Relaxed surfaces of AlGa2Pd2 (P-3m1)

Miller indices refer to the conventional cell with roughly a = 4.2 Å, c = 5.1 Å. A slab's termination, or an adsorbate's site, needn't be the most stable one. Unless it was free, the lattice is the bulk crystal's, which may come from another functional.

A (01-11) slab (5 Al, 10 Ga and 10 Pd atoms), relaxed in r2SCAN:
25
Lattice="4.239 0 0 -2.1195 6.3226 0 0 0 28.0713" pbc="T T F"
Ga 2.12 3.68 7.476
Pd 0 5.08 7.666
Al 0 0.142 7.914
Pd 2.12 1.414 8.586
Ga 0 2.91 8.965
Ga 0 5.59 10.166
Pd 0 0.812 10.509
Al 2.12 2.185 11
Pd 0 3.499 11.603
Ga 2.12 5.073 11.971
Ga 0 1.337 13.109
Pd 2.12 2.914 13.484
Al 0 4.263 14.036
Pd 2.12 5.612 14.588
Ga 2.12 0.867 14.963
Ga 2.12 3.453 16.101
Pd 0 5.027 16.468
Al 0 0.019 17.071
Pd 2.12 1.391 17.563
Ga 0 2.937 17.905
Ga 0 5.616 19.106
Pd 0 0.789 19.485
Al 2.12 2.062 20.158
Pd 0 3.446 20.405
Ga 2.12 4.847 20.595

A (11-20) slab (6 Al, 12 Ga and 12 Pd atoms), relaxed in r2SCAN:
30
Lattice="5.1476 0 0 0 7.3422 0 0 0 24.8775" pbc="T T F"
Ga 3.307 1.156 7.129
Ga 1.84 6.186 7.129
Pd 0.744 1.253 7.184
Al 0 3.671 7.158
Pd 4.404 6.089 7.184
Al 0 0 9.244
Ga 1.847 2.443 9.205
Ga 3.301 4.899 9.205
Pd 4.359 2.463 9.33
Pd 0.789 4.879 9.33
Pd 0.778 1.224 11.379
Ga 3.288 1.219 11.386
Al 0 3.671 11.401
Ga 1.859 6.123 11.386
Pd 4.37 6.118 11.379
Al 0 0 13.476
Pd 4.37 2.447 13.499
Ga 1.859 2.452 13.492
Pd 0.778 4.895 13.499
Ga 3.288 4.89 13.492
Pd 0.789 1.208 15.547
Pd 4.359 6.134 15.547
Al 0 3.671 15.634
Ga 3.301 1.228 15.672
Ga 1.847 6.114 15.672
Al 0 0 17.72
Pd 4.404 2.418 17.693
Ga 1.84 2.515 17.748
Ga 3.307 4.827 17.748
Pd 0.744 4.924 17.693

A (0001) slab (3 Al, 6 Ga and 6 Pd atoms), relaxed in r2SCAN:
15
Lattice="4.239 0 0 -2.1195 3.6711 0 0 0 28.2769" pbc="T T F"
Ga 0 2.447 7.214
Pd 2.12 1.224 8.127
Al 0 0 8.828
Pd 0 2.447 9.808
Ga 2.12 1.224 10.788
Ga 0 2.447 12.298
Pd 2.12 1.224 13.363
Al 0 0 14.138
Pd 0 2.447 14.914
Ga 2.12 1.224 15.979
Ga 0 2.447 17.489
Pd 2.12 1.224 18.469
Al 0 0 19.449
Pd 0 2.447 20.15
Ga 2.12 1.224 21.063

A (10-10) slab (4 Al, 8 Ga and 8 Pd atoms), relaxed in r2SCAN with the first 7 atoms held:
20
Lattice="4.239 0 0 0 5.1476 0 0 0 27.7407" pbc="T T F"
Pd 0 0.774 12.035
Ga 0 3.297 12.035
Ga 2.12 1.851 13.258
Pd 2.12 4.373 13.258
Al 0 0 14.482
Pd 2.12 0.774 15.706
Ga 2.12 3.297 15.706
Al 0 0.389 7.206
Pd 2.12 0.746 8.262
Ga 2.12 3.266 8.406
Pd 0 4.385 9.563
Ga 0 1.866 9.66
Al 2.12 0.003 10.785
Pd 0 4.361 16.913
Ga 0 1.856 16.977
Al 2.12 5.136 18.114
Pd 0 0.804 19.364
Ga 0 3.348 19.485
Ga 2.12 1.831 20.367
Pd 2.12 4.355 20.429
